Relaxed structures from a DFT study of B at the coincidence interface of Rh(111) with Si-terminated 3C-SiC(111)

They can include metastable forms and reference structures, such as a clean host or a free molecule. Learned potentials proposed many of the starting structures, and made any amorphous part.

A periodic cell (BC36Rh84Si36), relaxed in r2SCAN with the first 30 atoms held:
157
Lattice="8.0618 4.6545 0 -8.0618 4.6545 0 0 0 25.4217" pbc="T T T"
Si -5.378 3.107 21.382
Si -0.003 3.106 21.382
Si 5.372 3.107 21.382
Si -2.696 4.651 21.382
Si 2.679 4.651 21.382
Si 8.053 4.651 21.382
Si -5.375 6.2 21.382
Si 0 6.201 21.382
Si 5.374 6.201 21.382
C -4.483 4.653 21.872
C 0.892 4.653 21.872
C 6.267 4.653 21.872
C 0.892 1.55 22.005
C -1.796 3.102 22.023
C 3.579 3.101 22.023
C -1.795 6.204 22.005
C 3.579 6.204 22.005
C 0.892 7.756 22.023
Rh -3.145 2.312 23.864
Rh -0.437 2.327 23.864
Rh 2.23 2.311 23.864
Rh -7.18 4.664 23.864
Rh -4.483 4.653 23.932
Rh -1.805 4.665 23.864
Rh 0.892 4.653 23.932
Rh 3.57 4.665 23.864
Rh 6.267 4.653 23.932
Rh -3.124 6.982 23.864
Rh -0.458 6.966 23.864
Rh 2.251 6.982 23.864
Rh 0.891 1.553 0.592
Rh -1.796 6.207 0.592
Rh 3.579 6.208 0.592
Rh -1.8 1.566 0.652
Rh -5.837 3.869 0.653
Rh -3.125 3.877 0.653
Rh -0.462 3.869 0.653
Rh 2.25 3.877 0.653
Rh 4.913 3.869 0.653
Rh -4.488 6.22 0.652
Rh 0.888 6.22 0.652
Rh -0.438 8.53 0.653
Rh -0.451 0.778 2.817
Rh -4.483 3.103 2.816
Rh -1.796 3.104 2.844
Rh 0.892 3.102 2.814
Rh 3.579 3.104 2.843
Rh -5.827 5.433 2.818
Rh -3.137 5.433 2.815
Rh -0.453 5.432 2.817
Rh 2.237 5.432 2.819
Rh 4.92 5.433 2.815
Rh -1.796 7.758 2.818
Rh 0.892 7.758 2.845
Rh -3.141 2.331 5.015
Rh -0.452 2.328 5.016
Rh 2.233 2.331 5.016
Rh -7.168 4.658 5.017
Rh -4.484 4.657 5.016
Rh -1.794 4.659 5.016
Rh 0.892 4.657 5.016
Rh 3.58 4.659 5.016
Rh 6.266 4.656 5.016
Rh -3.139 6.983 5.017
Rh -0.453 6.986 5.017
Rh 2.234 6.982 5.018
Rh -1.793 1.557 7.192
Rh 0.892 1.554 7.227
Rh -5.827 3.895 7.201
Rh -3.14 3.881 7.192
Rh -0.454 3.885 7.193
Rh 2.231 3.875 7.198
Rh 4.917 3.891 7.199
Rh -4.474 6.211 7.198
Rh -1.795 6.21 7.227
Rh 0.901 6.205 7.2
Rh 3.578 6.21 7.227
Rh -0.462 8.532 7.2
Rh 0.891 7.762 9.346
Rh -0.472 0.771 9.383
Rh -4.481 3.128 9.382
Rh -1.796 3.108 9.37
Rh 0.884 3.114 9.389
Rh 3.578 3.108 9.367
Rh -5.82 5.43 9.404
Rh -3.142 5.425 9.39
Rh -0.434 5.423 9.383
Rh 2.226 5.431 9.404
Rh 4.932 5.438 9.39
Rh -1.795 7.77 9.402
Rh -3.123 2.325 11.597
Rh 2.252 2.319 11.585
Rh -0.451 2.353 11.596
Rh 0.896 4.632 11.639
Rh -7.203 4.702 11.6
Rh -4.458 4.681 11.637
Rh -1.812 4.651 11.598
Rh 3.557 4.653 11.584
Rh 6.236 4.673 11.638
Rh -0.475 6.939 11.6
Rh -3.135 7.011 11.583
Rh 2.29 6.996 11.599
B 0.892 7.759 12.902
Si -0.016 0.156 13.798
Si -2.71 1.595 13.798
Si 2.664 1.6 13.793
Si -5.238 3.034 13.798
Si -0.033 3.065 13.799
Si -2.644 4.648 13.799
Si 2.734 4.646 13.793
Si -0.134 6.118 13.796
Si -2.724 7.716 13.794
C 0.891 4.645 14.382
C -4.475 4.658 14.382
C 6.259 4.659 14.383
C 0.908 1.582 14.533
C -1.796 3.102 14.514
C 3.579 3.102 14.512
C -1.831 6.204 14.533
C 3.597 6.175 14.533
C 0.892 7.757 14.472
Si -4.48 4.655 16.331
Si 0.891 4.651 16.331
Si 6.264 4.656 16.331
Si 0.893 1.56 16.387
Si -1.796 3.102 16.375
Si 3.579 3.102 16.375
Si -1.804 6.202 16.387
Si 3.586 6.199 16.387
Si 0.892 7.757 16.353
C -0.905 1.542 16.978
C -3.592 3.111 16.978
C 1.784 3.115 16.983
C -6.267 4.649 16.96
C 4.488 4.65 16.983
C -0.89 4.654 16.978
C -3.597 6.196 16.983
C 1.779 6.201 16.96
C -0.899 7.765 16.96
Si -0.904 1.544 18.868
Si -3.591 3.109 18.868
Si 1.784 3.11 18.87
Si -6.268 4.65 18.862
Si -0.892 4.653 18.868
Si 4.484 4.652 18.87
Si -3.593 6.197 18.87
Si 1.782 6.201 18.862
Si -0.9 7.763 18.862
C -2.698 1.563 19.479
C 2.674 1.56 19.476
C -0.012 3.09 19.479
C -8.052 4.652 19.476
C -2.677 4.652 19.479
C 2.697 4.655 19.476
C -0.01 6.217 19.476
C -2.696 7.743 19.476
C 2.675 7.745 19.476

A periodic cell (BC36Rh84Si36), relaxed in r2SCAN with the first 30 atoms held:
157
Lattice="8.0618 4.6545 0 -8.0618 4.6545 0 0 0 25.4217" pbc="T T T"
Si -5.378 3.107 21.382
Si -0.003 3.106 21.382
Si 5.372 3.107 21.382
Si -2.696 4.651 21.382
Si 2.679 4.651 21.382
Si 8.053 4.651 21.382
Si -5.375 6.2 21.382
Si 0 6.201 21.382
Si 5.374 6.201 21.382
C -4.483 4.653 21.872
C 0.892 4.653 21.872
C 6.267 4.653 21.872
C 0.892 1.55 22.005
C -1.796 3.102 22.023
C 3.579 3.101 22.023
C -1.795 6.204 22.005
C 3.579 6.204 22.005
C 0.892 7.756 22.023
Rh -3.145 2.312 23.864
Rh -0.437 2.327 23.864
Rh 2.23 2.311 23.864
Rh -7.18 4.664 23.864
Rh -4.483 4.653 23.932
Rh -1.805 4.665 23.864
Rh 0.892 4.653 23.932
Rh 3.57 4.665 23.864
Rh 6.267 4.653 23.932
Rh -3.124 6.982 23.864
Rh -0.458 6.966 23.864
Rh 2.251 6.982 23.864
Rh 0.892 1.552 0.59
Rh -1.796 6.207 0.591
Rh 3.579 6.207 0.592
Rh -1.799 1.565 0.652
Rh -5.837 3.869 0.653
Rh -3.124 3.877 0.652
Rh -0.46 3.868 0.653
Rh 2.249 3.876 0.653
Rh 4.913 3.868 0.652
Rh -4.488 6.219 0.653
Rh 0.887 6.22 0.651
Rh -0.437 8.532 0.654
Rh -0.452 0.778 2.82
Rh -4.483 3.102 2.813
Rh -1.796 3.104 2.844
Rh 0.892 3.103 2.819
Rh 3.579 3.103 2.844
Rh -5.827 5.431 2.819
Rh -3.138 5.433 2.815
Rh -0.453 5.432 2.814
Rh 2.237 5.432 2.814
Rh 4.921 5.432 2.814
Rh -1.795 7.757 2.814
Rh 0.892 7.757 2.843
Rh -3.14 2.33 5.013
Rh -0.452 2.327 5.017
Rh 2.234 2.33 5.017
Rh -7.168 4.658 5.016
Rh -4.483 4.656 5.016
Rh -1.792 4.658 5.014
Rh 0.892 4.656 5.016
Rh 3.58 4.658 5.014
Rh 6.266 4.656 5.016
Rh -3.139 6.98 5.015
Rh -0.454 6.986 5.014
Rh 2.235 6.982 5.014
Rh -1.788 1.557 7.2
Rh 0.892 1.554 7.225
Rh -5.832 3.887 7.2
Rh -3.152 3.882 7.186
Rh -0.456 3.889 7.204
Rh 2.234 3.875 7.2
Rh 4.928 3.893 7.186
Rh -4.475 6.21 7.203
Rh -1.795 6.209 7.225
Rh 0.899 6.199 7.186
Rh 3.579 6.209 7.219
Rh -0.456 8.53 7.202
Rh -0.466 0.773 9.385
Rh -4.487 3.116 9.387
Rh -1.801 3.107 9.364
Rh 0.893 3.122 9.384
Rh 3.582 3.112 9.364
Rh -5.813 5.425 9.384
Rh -3.145 5.424 9.394
Rh -0.44 5.434 9.393
Rh 2.229 5.425 9.388
Rh 4.933 5.433 9.388
Rh -1.802 7.771 9.393
Rh 0.894 7.756 9.364
Rh -3.127 2.313 11.577
Rh 2.289 2.306 11.607
Rh -0.456 2.391 11.607
Rh -7.219 4.628 11.605
Rh -4.451 4.637 11.64
Rh 6.23 4.647 11.641
Rh -1.812 4.661 11.592
Rh 0.897 4.699 11.64
Rh 3.554 4.659 11.577
Rh -3.128 7.001 11.59
Rh -0.445 6.973 11.592
Rh 2.247 7.009 11.575
B 0.892 1.555 12.926
Si -2.722 1.594 13.789
Si -0.133 3.195 13.804
Si -2.644 4.658 13.796
Si 2.735 4.66 13.79
Si -0.031 6.245 13.796
Si -5.236 6.271 13.803
Si -2.711 7.714 13.797
Si 2.662 7.71 13.79
Si -0.018 9.153 13.802
C -4.474 4.648 14.384
C 0.893 4.665 14.384
C 6.257 4.65 14.383
C 0.892 1.551 14.486
C -1.83 3.104 14.534
C 3.597 3.132 14.534
C -1.795 6.206 14.509
C 3.579 6.206 14.506
C 0.908 7.728 14.534
Si -4.479 4.652 16.332
Si 0.892 4.658 16.332
Si 6.263 4.652 16.331
Si 0.892 1.551 16.359
Si -1.804 3.105 16.388
Si 3.586 3.108 16.388
Si -1.796 6.205 16.372
Si 3.579 6.205 16.371
Si 0.893 7.748 16.387
C -0.899 1.542 16.962
C -3.597 3.111 16.982
C 1.78 3.107 16.963
C -6.267 4.659 16.962
C -0.889 4.654 16.977
C 4.487 4.659 16.982
C -3.592 6.196 16.977
C 1.785 6.192 16.982
C -0.906 7.765 16.977
Si -0.9 1.543 18.863
Si -3.593 3.109 18.87
Si 1.781 3.106 18.863
Si -6.268 4.657 18.863
Si -0.892 4.655 18.868
Si 4.484 4.655 18.87
Si -3.59 6.197 18.868
Si 1.785 6.196 18.87
Si -0.905 7.762 18.868
C -2.695 1.564 19.477
C 2.677 1.562 19.476
C -0.012 3.09 19.476
C 2.697 4.65 19.476
C -8.052 4.653 19.476
C -2.677 4.652 19.479
C -0.01 6.217 19.479
C -2.699 7.745 19.479
C 2.673 7.747 19.477

A periodic cell (BC36Rh84Si36), relaxed in r2SCAN with the first 30 atoms held:
157
Lattice="8.0618 4.6545 0 -8.0618 4.6545 0 0 0 25.4217" pbc="T T T"
Si -5.378 3.107 21.382
Si -0.003 3.106 21.382
Si 5.372 3.107 21.382
Si -2.696 4.651 21.382
Si 2.679 4.651 21.382
Si 8.053 4.651 21.382
Si -5.375 6.2 21.382
Si 0 6.201 21.382
Si 5.374 6.201 21.382
C -4.483 4.653 21.872
C 0.892 4.653 21.872
C 6.267 4.653 21.872
C 0.892 1.55 22.005
C -1.796 3.102 22.023
C 3.579 3.101 22.023
C -1.795 6.204 22.005
C 3.579 6.204 22.005
C 0.892 7.756 22.023
Rh -3.145 2.312 23.864
Rh -0.437 2.327 23.864
Rh 2.23 2.311 23.864
Rh -7.18 4.664 23.864
Rh -4.483 4.653 23.932
Rh -1.805 4.665 23.864
Rh 0.892 4.653 23.932
Rh 3.57 4.665 23.864
Rh 6.267 4.653 23.932
Rh -3.124 6.982 23.864
Rh -0.458 6.966 23.864
Rh 2.251 6.982 23.864
Rh -1.799 1.565 0.645
Rh 0.892 1.551 0.587
Rh -5.836 3.868 0.645
Rh -3.124 3.876 0.645
Rh -0.461 3.869 0.646
Rh 2.249 3.876 0.645
Rh 4.912 3.869 0.645
Rh -4.488 6.22 0.645
Rh -1.797 6.207 0.588
Rh 0.888 6.219 0.645
Rh 3.58 6.208 0.588
Rh -0.437 8.529 0.645
Rh -0.451 0.776 2.804
Rh -4.481 3.103 2.802
Rh -1.796 3.103 2.832
Rh 0.892 3.103 2.803
Rh 3.58 3.103 2.832
Rh -5.828 5.43 2.802
Rh -3.139 5.434 2.803
Rh -0.453 5.432 2.804
Rh 2.236 5.432 2.804
Rh 4.923 5.432 2.803
Rh -1.796 7.759 2.802
Rh 0.892 7.759 2.833
Rh -3.132 2.335 4.995
Rh -0.452 2.324 4.994
Rh 2.234 2.327 4.995
Rh -7.168 4.649 4.996
Rh -4.483 4.656 5.001
Rh -1.796 4.659 4.995
Rh 0.892 4.656 4.999
Rh 3.583 4.659 4.994
Rh 6.266 4.656 5.006
Rh -3.147 6.986 4.995
Rh -0.456 6.987 4.994
Rh 2.238 6.984 4.995
Rh 0.893 1.518 7.154
Rh -1.781 1.551 7.195
Rh -5.825 3.882 7.195
Rh -3.139 3.885 7.194
Rh -0.462 3.886 7.16
Rh 2.236 3.872 7.159
Rh 4.918 3.897 7.196
Rh -4.484 6.209 7.193
Rh -1.829 6.228 7.152
Rh 0.901 6.215 7.159
Rh 3.612 6.23 7.152
Rh -0.462 8.527 7.196
Rh 0.878 3.045 9.318
Rh -0.504 5.478 9.314
Rh 2.303 5.455 9.313
Rh -0.462 0.766 9.403
Rh -4.488 3.122 9.396
Rh -1.805 3.097 9.366
Rh 3.592 3.102 9.366
Rh -5.81 5.429 9.396
Rh -3.153 5.421 9.396
Rh 4.94 5.431 9.402
Rh -1.801 7.776 9.402
Rh 0.888 7.774 9.365
B 0.894 4.67 10.484
Rh -3.125 2.315 11.582
Rh 2.242 2.319 11.576
Rh -0.436 2.361 11.572
Rh -7.192 4.654 11.581
Rh -1.81 4.658 11.574
Rh 3.547 4.656 11.571
Rh -3.13 7.007 11.581
Rh -0.433 6.957 11.572
Rh 2.241 6.997 11.574
Rh -4.483 4.658 11.71
Rh 6.266 4.658 11.731
Rh 0.892 4.656 12.357
Si -2.721 1.599 13.806
Si 2.654 1.6 13.799
Si -8.009 4.656 13.806
Si -2.634 4.654 13.799
Si -2.717 7.707 13.806
Si 2.655 7.706 13.8
Si -0.031 3.055 13.908
Si 2.737 4.654 13.908
Si -0.032 6.252 13.908
C -4.483 4.654 14.349
C 6.266 4.654 14.352
C 0.897 1.541 14.523
C -1.807 3.101 14.52
C 3.586 3.093 14.52
C -1.807 6.205 14.523
C 3.585 6.214 14.523
C 0.896 7.768 14.52
C 0.892 4.654 14.568
Si -4.483 4.653 16.321
Si 6.266 4.654 16.321
Si 0.897 1.549 16.388
Si -1.799 3.105 16.387
Si 3.578 3.097 16.388
Si 0.892 4.654 16.403
Si -1.799 6.201 16.388
Si 3.578 6.21 16.388
Si 0.897 7.758 16.388
C -0.906 1.54 16.975
C -3.595 3.116 16.982
C 1.787 3.102 17.007
C -6.258 4.654 16.982
C -0.899 4.653 17.007
C 4.487 4.654 16.975
C -3.595 6.191 16.982
C 1.787 6.205 17.007
C -0.906 7.767 16.975
Si -0.904 1.542 18.867
Si -3.593 3.111 18.872
Si 1.787 3.102 18.883
Si -6.263 4.653 18.872
Si -0.899 4.653 18.883
Si 4.484 4.653 18.867
Si -3.592 6.195 18.872
Si 1.787 6.204 18.883
Si -0.904 7.764 18.867
C -2.698 1.563 19.479
C 2.679 1.559 19.488
C -0.013 3.088 19.485
C -8.051 4.652 19.479
C -2.681 4.652 19.489
C 2.7 4.652 19.485
C -0.011 6.219 19.485
C -2.699 7.744 19.479
C 2.677 7.748 19.488

A periodic cell (BC36Rh83Si36), relaxed in r2SCAN with the first 30 atoms held:
156
Lattice="8.0618 4.6545 0 -8.0618 4.6545 0 0 0 25.4217" pbc="T T T"
Si -5.378 3.107 21.382
Si -0.003 3.106 21.382
Si 5.372 3.107 21.382
Si -2.696 4.651 21.382
Si 2.679 4.651 21.382
Si 8.053 4.651 21.382
Si -5.375 6.2 21.382
Si 0 6.201 21.382
Si 5.374 6.201 21.382
C -4.483 4.653 21.872
C 0.892 4.653 21.872
C 6.267 4.653 21.872
C 0.892 1.55 22.005
C -1.796 3.102 22.023
C 3.579 3.101 22.023
C -1.795 6.204 22.005
C 3.579 6.204 22.005
C 0.892 7.756 22.023
Rh -3.145 2.312 23.864
Rh -0.437 2.327 23.864
Rh 2.23 2.311 23.864
Rh -7.18 4.664 23.864
Rh -4.483 4.653 23.932
Rh -1.805 4.665 23.864
Rh 0.892 4.653 23.932
Rh 3.57 4.665 23.864
Rh 6.267 4.653 23.932
Rh -3.124 6.982 23.864
Rh -0.458 6.966 23.864
Rh 2.251 6.982 23.864
Rh 0.89 1.552 0.595
Rh -1.797 6.207 0.595
Rh 3.578 6.207 0.595
Rh -1.8 1.565 0.656
Rh -5.837 3.867 0.657
Rh -3.126 3.877 0.657
Rh -0.463 3.869 0.655
Rh 2.248 3.876 0.655
Rh 4.912 3.868 0.656
Rh -4.488 6.218 0.657
Rh 0.886 6.219 0.655
Rh -0.439 8.531 0.657
Rh -0.452 0.778 2.822
Rh -4.483 3.102 2.821
Rh 0.891 3.102 2.821
Rh -5.829 5.431 2.822
Rh -3.141 5.433 2.823
Rh -0.454 5.432 2.822
Rh 2.236 5.431 2.821
Rh 4.92 5.431 2.821
Rh -1.798 7.757 2.82
Rh -1.797 3.103 2.852
Rh 3.578 3.103 2.852
Rh 0.889 7.757 2.852
Rh -3.139 2.333 5.024
Rh -0.454 2.324 5.023
Rh 2.234 2.328 5.02
Rh -7.169 4.654 5.022
Rh -4.483 4.655 5.029
Rh -1.796 4.658 5.022
Rh 0.888 4.656 5.025
Rh 3.583 4.657 5.021
Rh 6.266 4.654 5.026
Rh -3.136 6.978 5.034
Rh -0.456 6.985 5.026
Rh 2.235 6.982 5.021
Rh 0.899 1.535 7.207
Rh -1.782 1.553 7.219
Rh -5.83 3.881 7.216
Rh -3.147 3.882 7.22
Rh -0.458 3.892 7.209
Rh 2.231 3.875 7.192
Rh 4.914 3.895 7.222
Rh -4.48 6.209 7.223
Rh -1.802 6.211 7.23
Rh 0.897 6.208 7.208
Rh 3.599 6.213 7.205
Rh -0.466 8.53 7.216
Rh -0.459 0.771 9.426
Rh -4.494 3.116 9.425
Rh -1.812 3.115 9.394
Rh 0.828 3.111 9.384
Rh 3.583 3.107 9.384
Rh -5.814 5.414 9.406
Rh -3.159 5.425 9.431
Rh -0.454 5.444 9.418
Rh 4.939 5.44 9.417
Rh 2.208 5.474 9.382
Rh -1.816 7.777 9.426
Rh 0.868 7.765 9.39
B 1.694 4.172 10.885
Rh -3.127 2.301 11.591
Rh 2.23 2.281 11.595
Rh -0.434 2.415 11.591
Rh -7.187 4.659 11.589
Rh -1.798 4.66 11.585
Rh 3.509 4.668 11.642
Rh -0.415 6.927 11.582
Rh -3.12 7.008 11.595
Rh 2.215 7.004 11.588
Rh -4.472 4.633 11.759
Rh 6.291 4.66 11.758
Si -2.718 1.599 13.811
Si 2.658 1.6 13.823
Si -0.02 3.072 13.807
Si -8.006 4.656 13.813
Si -2.632 4.657 13.808
Si 2.722 4.657 13.836
Si -0.023 6.234 13.796
Si -2.719 7.709 13.815
Si 2.658 7.707 13.811
C 6.268 4.655 14.35
C -4.48 4.654 14.353
C 0.893 4.654 14.373
C 0.89 1.553 14.508
C -1.793 3.103 14.504
C 3.58 3.104 14.517
C -1.792 6.207 14.505
C 3.581 6.208 14.514
C 0.891 7.754 14.501
Si -4.481 4.653 16.322
Si 0.891 4.654 16.312
Si 6.268 4.654 16.319
Si 0.893 1.552 16.372
Si -1.793 3.105 16.37
Si 3.58 3.101 16.378
Si -1.793 6.203 16.369
Si 3.579 6.207 16.376
Si 0.894 7.754 16.368
C -0.905 1.541 16.969
C -3.591 3.114 16.972
C 1.782 3.112 16.975
C -6.261 4.653 16.968
C -0.888 4.654 16.974
C 4.489 4.655 16.971
C -3.591 6.193 16.972
C 1.783 6.195 16.974
C -0.905 7.767 16.967
Si -0.903 1.543 18.863
Si -3.591 3.11 18.865
Si 1.784 3.108 18.863
Si -6.264 4.653 18.862
Si -0.891 4.653 18.863
Si 4.484 4.654 18.864
Si -3.59 6.196 18.864
Si 1.784 6.198 18.863
Si -0.903 7.763 18.862
C -2.697 1.563 19.477
C 2.678 1.562 19.478
C -0.012 3.089 19.477
C -8.051 4.652 19.476
C -2.676 4.652 19.479
C 2.698 4.652 19.477
C -0.01 6.218 19.477
C -2.698 7.744 19.477
C 2.676 7.744 19.478

A periodic cell (C36Rh84Si36), relaxed in r2SCAN with the first 30 atoms held:
156
Lattice="8.0618 4.6545 0 -8.0618 4.6545 0 0 0 25.4217" pbc="T T T"
Si -5.378 3.107 21.382
Si -0.003 3.106 21.382
Si 5.372 3.107 21.382
Si -2.696 4.651 21.382
Si 2.679 4.651 21.382
Si 8.053 4.651 21.382
Si -5.375 6.2 21.382
Si 0 6.201 21.382
Si 5.374 6.201 21.382
C -4.483 4.653 21.872
C 0.892 4.653 21.872
C 6.267 4.653 21.872
C 0.892 1.55 22.005
C -1.796 3.102 22.023
C 3.579 3.101 22.023
C -1.795 6.204 22.005
C 3.579 6.204 22.005
C 0.892 7.756 22.023
Rh -3.145 2.312 23.864
Rh -0.437 2.327 23.864
Rh 2.23 2.311 23.864
Rh -7.18 4.664 23.864
Rh -4.483 4.653 23.932
Rh -1.805 4.665 23.864
Rh 0.892 4.653 23.932
Rh 3.57 4.665 23.864
Rh 6.267 4.653 23.932
Rh -3.124 6.982 23.864
Rh -0.458 6.966 23.864
Rh 2.251 6.982 23.864
Rh 0.892 1.552 0.597
Rh -1.796 6.207 0.597
Rh 3.579 6.207 0.597
Rh -1.8 1.565 0.659
Rh -5.836 3.869 0.66
Rh -3.125 3.876 0.66
Rh -0.461 3.869 0.66
Rh 2.25 3.876 0.66
Rh 4.913 3.869 0.66
Rh -4.487 6.219 0.659
Rh 0.887 6.219 0.659
Rh -0.437 8.531 0.66
Rh -0.45 0.778 2.828
Rh -4.482 3.103 2.826
Rh 0.892 3.103 2.826
Rh -5.827 5.432 2.827
Rh -3.138 5.433 2.828
Rh -0.453 5.432 2.828
Rh 2.237 5.433 2.828
Rh 4.921 5.432 2.828
Rh -1.795 7.757 2.826
Rh -1.795 3.103 2.858
Rh 3.58 3.104 2.858
Rh 0.892 7.758 2.858
Rh -3.141 2.331 5.032
Rh -0.451 2.327 5.033
Rh 2.234 2.331 5.032
Rh -7.167 4.659 5.032
Rh -4.482 4.656 5.034
Rh -1.793 4.659 5.032
Rh 0.892 4.656 5.033
Rh 3.582 4.659 5.033
Rh 6.267 4.656 5.032
Rh -3.139 6.981 5.033
Rh -0.453 6.985 5.033
Rh 2.236 6.981 5.032
Rh -1.787 1.552 7.223
Rh 0.893 1.555 7.242
Rh -5.828 3.891 7.224
Rh -3.145 3.877 7.224
Rh -0.453 3.892 7.224
Rh 2.229 3.877 7.223
Rh 4.921 3.891 7.223
Rh -4.474 6.207 7.223
Rh -1.795 6.209 7.242
Rh 0.901 6.207 7.223
Rh 3.58 6.21 7.242
Rh -0.458 8.532 7.223
Rh -0.459 0.764 9.423
Rh -4.491 3.121 9.422
Rh -1.795 3.106 9.384
Rh 0.883 3.121 9.422
Rh 3.58 3.107 9.385
Rh -5.808 5.435 9.423
Rh -3.147 5.418 9.424
Rh -0.433 5.435 9.422
Rh 2.228 5.418 9.423
Rh 4.941 5.434 9.422
Rh -1.804 7.775 9.422
Rh 0.892 7.761 9.384
Rh -3.125 2.318 11.585
Rh 2.249 2.32 11.586
Rh -0.445 2.352 11.585
Rh -7.188 4.655 11.585
Rh -1.812 4.656 11.585
Rh 3.561 4.655 11.586
Rh -3.132 7.007 11.585
Rh -0.438 6.974 11.586
Rh 2.242 7.006 11.585
Rh -4.481 4.661 11.756
Rh 0.893 4.661 11.752
Rh 6.268 4.661 11.753
Si -2.719 1.598 13.801
Si 2.655 1.599 13.801
Si -0.031 3.055 13.802
Si -8.011 4.654 13.802
Si -2.636 4.654 13.801
Si 2.738 4.654 13.802
Si -0.032 6.253 13.801
Si -2.718 7.709 13.802
Si 2.656 7.709 13.802
C -4.483 4.654 14.348
C 0.892 4.654 14.35
C 6.266 4.654 14.349
C 0.892 1.551 14.5
C -1.795 3.102 14.5
C 3.579 3.102 14.5
C -1.795 6.205 14.5
C 3.579 6.205 14.5
C 0.892 7.757 14.5
Si -4.483 4.654 16.315
Si 0.892 4.654 16.315
Si 6.266 4.654 16.315
Si 0.892 1.55 16.364
Si -1.796 3.102 16.365
Si 3.579 3.102 16.365
Si -1.796 6.205 16.364
Si 3.579 6.205 16.364
Si 0.892 7.756 16.365
C -0.905 1.54 16.965
C -3.593 3.113 16.965
C 1.781 3.112 16.965
C -6.262 4.654 16.965
C -0.888 4.654 16.965
C 4.487 4.654 16.965
C -3.593 6.194 16.965
C 1.782 6.194 16.965
C -0.906 7.767 16.965
Si -0.904 1.542 18.86
Si -3.592 3.109 18.86
Si 1.783 3.109 18.86
Si -6.265 4.653 18.86
Si -0.891 4.653 18.86
Si 4.484 4.653 18.86
Si -3.591 6.197 18.86
Si 1.783 6.197 18.86
Si -0.904 7.764 18.86
C -2.698 1.563 19.474
C 2.677 1.563 19.474
C -0.012 3.09 19.474
C -8.051 4.652 19.474
C -2.677 4.652 19.474
C 2.698 4.652 19.474
C -0.01 6.217 19.474
C -2.699 7.744 19.474
C 2.675 7.744 19.474
